Relaxed structures: Pnma MgB4(101) on F-43m SiC(110)

1 cell of MgB4(101) on 3 of SiC(110), with [010] along [001]; the film is strained by +0.4% and −0.6% in the plane and +0.0% along its normal. The learned potential PET-MAD placed the film on the substrate, for up to three pairs of terminations. DFT then relaxed up to 6 Å on each side of the interface, with the rest of the substrate held and the rest of the film rigid, and the same atoms of each slab alone.

The interface (80 B, 36 C, 20 Mg and 36 Si atoms), relaxed in r2SCAN+rVV10:
172
Lattice="0 4.3503 0 -9.2285 0 0 0 0 53.76" pbc="T T F"
C -6.155 1.129 7.149
C -3.079 1.129 7.149
C -0.002 1.129 7.149
Si -7.694 1.952 7.386
Si -4.618 1.952 7.386
Si -1.542 1.952 7.386
Si -6.154 0.003 8.618
Si -3.077 0.003 8.618
Si -0.001 0.003 8.618
C -7.692 3.291 8.656
C -4.616 3.291 8.656
C -1.54 3.291 8.656
C -6.154 1.085 10.2
C -3.078 1.085 10.2
C -0.002 1.085 10.2
Si -7.692 2.173 10.226
Si -4.616 2.173 10.226
Si -1.539 2.173 10.226
Si -6.153 0.003 11.741
Si -3.077 0.003 11.741
Si -0.001 0.003 11.741
C -7.692 3.267 11.745
C -4.616 3.267 11.745
C -1.54 3.267 11.745
C -6.152 1.088 13.279
C -3.076 1.088 13.279
C 0 1.088 13.279
Si -7.69 2.175 13.279
Si -4.614 2.175 13.279
Si -1.538 2.175 13.279
Si -6.152 0 14.817
Si -3.076 0 14.817
Si 0 0 14.817
C -7.69 3.263 14.817
C -4.614 3.263 14.817
C -1.538 3.263 14.817
C -6.152 1.088 16.356
C -3.076 1.088 16.356
C 0 1.088 16.356
Si -7.69 2.175 16.356
Si -4.614 2.175 16.356
Si -1.538 2.175 16.356
Si -6.152 0 17.894
Si -3.076 0 17.894
Si 0 0 17.894
C -7.69 3.263 17.894
C -4.614 3.263 17.894
C -1.538 3.263 17.894
C -9.226 1.095 19.408
C -6.144 1.085 19.448
C -3.078 1.09 19.447
Si -7.676 2.175 19.423
Si -4.619 2.182 19.447
Si -1.539 2.175 19.429
C -7.676 3.265 20.938
Si -9.212 4.34 20.918
Si -6.145 0.009 21.017
C -4.612 3.254 20.997
C -1.539 3.268 20.969
Si -3.084 4.341 20.981
C -9.218 1.117 22.406
Si -1.526 2.148 22.483
Si -7.66 2.202 22.493
C -6.157 1.092 22.592
C -3.075 1.104 22.565
Si -4.646 2.191 22.581
Si -9.204 4.285 23.836
Si -3.072 4.182 23.926
C -1.505 3.227 24.014
C -7.705 3.283 23.974
C -4.638 3.308 24.064
Si -6.19 4.338 24.226
Mg -8.844 2.018 25.272
B -2.009 2.952 25.544
Mg -4.368 2.477 25.988
B -6.29 0.685 26.351
B -2.13 1.599 26.499
B -2.142 4.303 26.526
B -1.095 2.962 27.119
B -7.633 1.558 27.238
B -8.639 2.934 27.203
B -7.624 4.247 27.226
B -5.992 2.048 27.582
B -5.968 3.729 27.555
B -4.963 0.719 27.728
B -3.255 0.766 27.697
B -2.224 2.111 28.238
B -2.226 3.784 28.24
B -7.357 2.907 28.381
Mg -0.075 0.738 28.58
Mg -4.276 2.925 29.14
B -2.312 0.776 29.277
Mg -6.322 0.725 29.794
B -8.162 2.919 29.885
Mg -1.293 2.914 30.368
B -2.927 0.757 30.883
B -8.294 1.58 30.901
B -8.311 4.265 30.904
B -5.445 2.925 31.21
B -7.179 2.912 31.351
B -4.434 1.586 31.454
B -4.442 4.271 31.461
B -2.822 2.097 32.072
B -2.814 3.764 32.069
B -0.073 0.768 32.184
B -1.809 0.759 32.318
B -8.187 2.096 32.632
B -4.328 2.926 32.648
B -8.171 3.763 32.63
Mg -5.947 0.781 33.15
Mg -1.024 2.945 33.55
B -8.25 0.756 33.666
B -4.966 2.921 34.264
Mg -2.973 0.74 34.372
Mg -7.274 2.913 34.775
B -8.893 0.757 35.28
B -5.032 1.58 35.297
B -5.048 4.265 35.301
B -2.182 2.925 35.607
B -3.916 2.912 35.747
B -1.171 1.586 35.85
B -1.179 4.271 35.858
B -8.788 2.097 36.468
B -8.78 3.764 36.465
B -6.039 0.768 36.58
B -7.775 0.759 36.714
B -4.924 2.096 37.028
B -1.065 2.926 37.044
B -4.908 3.763 37.026
Mg -2.685 0.781 37.547
Mg -6.99 2.945 37.946
B -4.988 0.756 38.063
B -1.703 2.921 38.661
Mg -8.939 0.74 38.769
Mg -4.011 2.913 39.171
B -5.63 0.757 39.676
B -1.769 1.58 39.694
B -1.786 4.265 39.697
B -8.148 2.925 40.003
B -0.653 2.912 40.144
B -7.137 1.586 40.247
B -7.145 4.271 40.254
B -5.525 2.097 40.865
B -5.517 3.764 40.862
B -2.776 0.768 40.977
B -4.512 0.759 41.11
B -1.661 2.096 41.425
B -7.031 2.926 41.441
B -1.645 3.763 41.423
Mg -8.651 0.781 41.943
Mg -3.73 2.942 42.361
B -1.716 0.753 42.469
B -7.674 2.929 43.049
Mg -5.638 0.757 43.225
Mg -0.766 2.942 43.517
B -2.318 0.754 44.108
B -7.735 1.589 44.077
B -7.734 4.269 44.078
B -4.857 2.927 44.441
B -6.595 2.927 44.503
B -3.825 1.591 44.673
B -3.824 4.266 44.668
B -2.207 2.09 45.329
B -2.209 3.771 45.331
B -8.665 0.753 45.392
B -1.183 0.753 45.615
B -7.553 2.116 45.832
B -7.551 3.739 45.831
B -3.721 2.927 45.88
Mg -0.437 2.936 46.531
Mg -4.862 0.736 46.642
B -7.198 0.753 46.574

The strained slab of Pnma MgB4(101) alone (80 B and 20 Mg atoms), relaxed in r2SCAN+rVV10:
100
Lattice="0 4.3503 0 -9.2285 0 0 0 0 34.56" pbc="T T F"
Mg -5.159 2.924 6.699
Mg -0.202 0.752 6.873
B -2.752 2.929 6.92
B -6.168 0.752 7.554
B -2.359 1.56 7.637
B -2.359 4.297 7.638
B -8.734 2.928 7.789
B -7.705 1.589 8.125
B -1.269 2.929 8.064
B -7.705 4.266 8.125
B -6.102 2.088 8.753
B -6.101 3.767 8.752
B -3.34 0.753 8.915
B -5.09 0.752 9.023
B -7.642 2.928 9.313
B -2.195 2.095 9.376
B -2.195 3.763 9.378
Mg -9.142 0.752 9.897
Mg -4.326 2.923 10.165
B -2.247 0.755 10.394
B -8.244 2.926 10.963
Mg -6.218 0.74 11.088
Mg -1.322 2.923 11.496
B -2.919 0.759 11.989
B -8.286 1.582 12.006
B -8.303 4.266 12.01
B -5.436 2.927 12.316
B -7.17 2.914 12.456
B -4.425 1.588 12.56
B -4.434 4.273 12.567
B -2.814 2.099 13.178
B -2.806 3.766 13.175
B -0.065 0.77 13.289
B -1.801 0.76 13.423
B -8.178 2.098 13.737
B -8.162 3.765 13.736
B -4.32 2.927 13.753
Mg -5.939 0.782 14.256
Mg -1.016 2.947 14.655
B -8.242 0.758 14.772
B -4.957 2.922 15.37
Mg -2.965 0.741 15.478
Mg -7.266 2.914 15.88
B -8.885 0.759 16.385
B -5.023 1.582 16.403
B -5.04 4.266 16.406
B -2.174 2.927 16.713
B -3.908 2.914 16.853
B -1.163 1.588 16.956
B -1.171 4.273 16.963
B -8.78 2.099 17.574
B -8.771 3.766 17.571
B -6.03 0.77 17.686
B -7.767 0.76 17.82
B -4.915 2.098 18.134
B -1.057 2.927 18.15
B -4.899 3.765 18.132
Mg -2.677 0.782 18.652
Mg -6.982 2.947 19.052
B -4.979 0.758 19.168
B -1.695 2.922 19.767
Mg -8.931 0.741 19.874
Mg -4.003 2.914 20.277
B -5.622 0.759 20.782
B -1.761 1.582 20.799
B -1.777 4.266 20.803
B -8.139 2.927 21.109
B -0.645 2.914 21.249
B -7.128 1.588 21.352
B -7.137 4.273 21.36
B -5.517 2.099 21.97
B -5.509 3.766 21.968
B -2.768 0.77 22.082
B -4.504 0.76 22.216
B -1.653 2.098 22.53
B -7.023 2.927 22.546
B -1.637 3.765 22.529
Mg -8.642 0.782 23.049
Mg -3.722 2.943 23.466
B -1.708 0.755 23.575
B -7.666 2.931 24.154
Mg -5.63 0.759 24.331
Mg -0.758 2.944 24.622
B -2.309 0.755 25.213
B -7.727 1.591 25.183
B -7.726 4.271 25.183
B -4.848 2.929 25.546
B -6.587 2.929 25.609
B -3.817 1.592 25.779
B -3.815 4.267 25.773
B -2.199 2.091 26.435
B -2.201 3.773 26.437
B -8.657 0.755 26.498
B -1.174 0.755 26.721
B -7.545 2.118 26.938
B -7.543 3.741 26.936
B -3.712 2.928 26.986
Mg -0.428 2.938 27.637
Mg -4.854 0.738 27.748
B -7.19 0.754 27.68
